Relaxed structures: P-4m2 AlGaAs2(112) [zincblende (110)] on Pna21 BiInO3(100)

1 cell of AlGaAs2(112) on 1 of BiInO3(100), with [1-10] along [010]; the film is strained by +4.0% and −0.6% in the plane and −0.4% along its normal. The learned potential PET-MAD placed the film on the substrate, for up to three pairs of terminations. DFT then relaxed up to 6 Å on each side of the interface, with the rest of the substrate held and the rest of the film rigid, and the same atoms of each slab alone.

The interface (11 Al, 22 As, 14 Bi, 11 Ga, 14 In and 42 O atoms), relaxed in r2SCAN+rVV10:
114
Lattice="5.6183 0 0 0 8.3225 0 0 0 56" pbc="T T F"
O 3.938 1.858 7.144
O 3.833 5.842 7.073
Bi 3.04 0.002 7.604
O 0.732 3.949 7.771
In 5.562 5.933 8.195
In 0.024 2.031 8.266
Bi 2.853 4.308 8.262
O 4.978 8.033 8.458
O 1.873 6.187 9.037
O 1.795 1.15 9.159
O 4.517 5.354 9.958
O 4.769 1.953 10.219
O 2.126 3.852 10.758
Bi 5.581 8.252 10.769
In 2.781 1.85 11.034
In 2.779 5.98 11.074
O 3.441 8.021 11.353
Bi 5.614 4.11 11.484
O 0.9 6.107 12.077
O 1.094 1.204 12.312
O 3.903 5.366 12.84
O 3.706 1.941 13.088
Bi 2.816 8.309 13.719
O 0.643 3.872 13.791
In 0.002 1.855 14.07
In 5.616 6.017 14.068
O 4.975 8.034 14.347
Bi 2.802 4.148 14.42
O 1.912 6.102 15.05
O 1.715 1.204 15.298
O 4.524 5.366 15.826
O 4.721 1.941 16.074
Bi 5.611 8.309 16.704
O 2.166 3.872 16.777
In 2.807 1.855 17.056
In 2.811 6.017 17.054
O 3.452 8.034 17.333
Bi 0.007 4.148 17.405
O 0.897 6.102 18.035
O 1.094 1.204 18.284
O 3.903 5.366 18.812
O 3.706 1.941 19.06
Bi 2.816 8.309 19.69
O 0.643 3.872 19.763
In 0.002 1.855 20.041
In 5.616 6.017 20.04
O 4.975 8.034 20.318
Bi 2.802 4.148 20.391
O 1.912 6.102 21.021
O 1.715 1.204 21.27
O 4.524 5.366 21.798
O 4.665 1.919 22.018
Bi 5.598 8.288 22.655
O 2.299 3.844 22.794
In 2.837 1.754 23.079
In 2.877 6.032 23.067
Bi 0.175 3.999 23.209
O 3.464 8.035 23.331
O 0.891 6.052 23.826
O 0.982 1.474 24
O 3.64 5.535 25.13
O 3.577 2.021 25.375
O 0.494 3.91 25.509
In 0.003 6.056 25.71
In 0.041 1.835 25.786
O 5.106 8.077 25.75
Bi 3.02 0.012 26.281
Bi 2.65 4.077 26.477
O 1.424 6.008 27.258
O 1.403 1.767 27.367
As 4.654 3.965 28.727
Al 0.441 1.863 28.839
Ga 0.375 6.07 28.842
As 4.531 8.181 28.753
Al 3.244 3.992 30.737
As 1.848 1.92 30.818
As 1.847 6.078 30.789
Ga 3.195 8.165 30.801
Ga 0.386 1.926 32.786
As 4.632 4.005 32.769
Al 0.399 6.072 32.777
As 4.652 8.154 32.778
As 1.831 1.913 34.768
Ga 3.203 4.002 34.767
As 1.833 6.092 34.769
Al 3.211 8.165 34.77
Al 0.402 1.915 36.763
As 4.64 3.986 36.762
Ga 0.394 6.074 36.761
As 4.642 8.165 36.762
As 1.833 1.916 38.756
Al 3.211 3.988 38.757
As 1.831 6.059 38.756
Ga 3.203 8.148 38.755
Ga 0.394 1.898 40.748
As 4.642 3.989 40.749
As 4.64 8.132 40.749
Al 0.402 6.061 40.751
As 1.831 1.882 42.743
Ga 3.203 3.971 42.742
As 1.833 6.062 42.743
Al 3.211 8.134 42.744
Al 0.387 1.9 44.717
Ga 0.381 6.051 44.721
As 4.625 8.142 44.74
As 4.608 3.97 44.759
As 1.845 1.904 46.708
As 1.845 6.062 46.727
Al 3.217 3.987 46.818
Ga 3.222 8.14 46.793
Ga 5.608 1.894 48.278
Al 5.609 6.073 48.287
As 4.483 3.984 48.925
As 4.45 8.153 48.937

The strained slab of P-4m2 AlGaAs2(112) [zincblende (110)] alone (11 Al, 22 As and 11 Ga atoms), relaxed in r2SCAN+rVV10:
44
Lattice="5.6183 0 0 0 8.3225 0 0 0 33.6" pbc="T T F"
As 4.481 3.993 6.621
As 4.455 8.151 6.616
Al 5.602 1.905 7.282
Ga 5.606 6.08 7.275
Al 3.223 3.991 8.736
As 1.845 1.912 8.83
As 1.845 6.073 8.838
Ga 3.222 8.155 8.755
Ga 0.381 1.918 10.834
As 4.613 4 10.796
Al 0.388 6.074 10.835
As 4.624 8.153 10.804
As 1.829 1.912 12.811
Ga 3.202 4 12.81
As 1.831 6.091 12.811
Al 3.209 8.164 12.812
Al 0.4 1.914 14.806
As 4.638 3.985 14.804
Ga 0.393 6.073 14.803
As 4.641 8.164 14.805
As 1.831 1.915 16.798
Al 3.209 3.987 16.799
As 1.829 6.058 16.798
Ga 3.202 8.146 16.797
Ga 0.393 1.897 18.791
As 4.641 3.988 18.792
Al 0.4 6.06 18.793
As 4.638 8.131 18.792
As 1.829 1.881 20.785
Ga 3.202 3.97 20.784
As 1.831 6.061 20.785
Al 3.209 8.133 20.787
Al 0.385 1.899 22.759
As 4.607 3.969 22.801
Ga 0.38 6.05 22.764
As 4.624 8.141 22.783
As 1.843 1.903 24.751
As 1.843 6.061 24.769
Ga 3.22 8.139 24.836
Al 3.216 3.985 24.861
Ga 5.607 1.893 26.32
Al 5.608 6.072 26.33
As 4.481 3.983 26.968
As 4.449 8.152 26.98
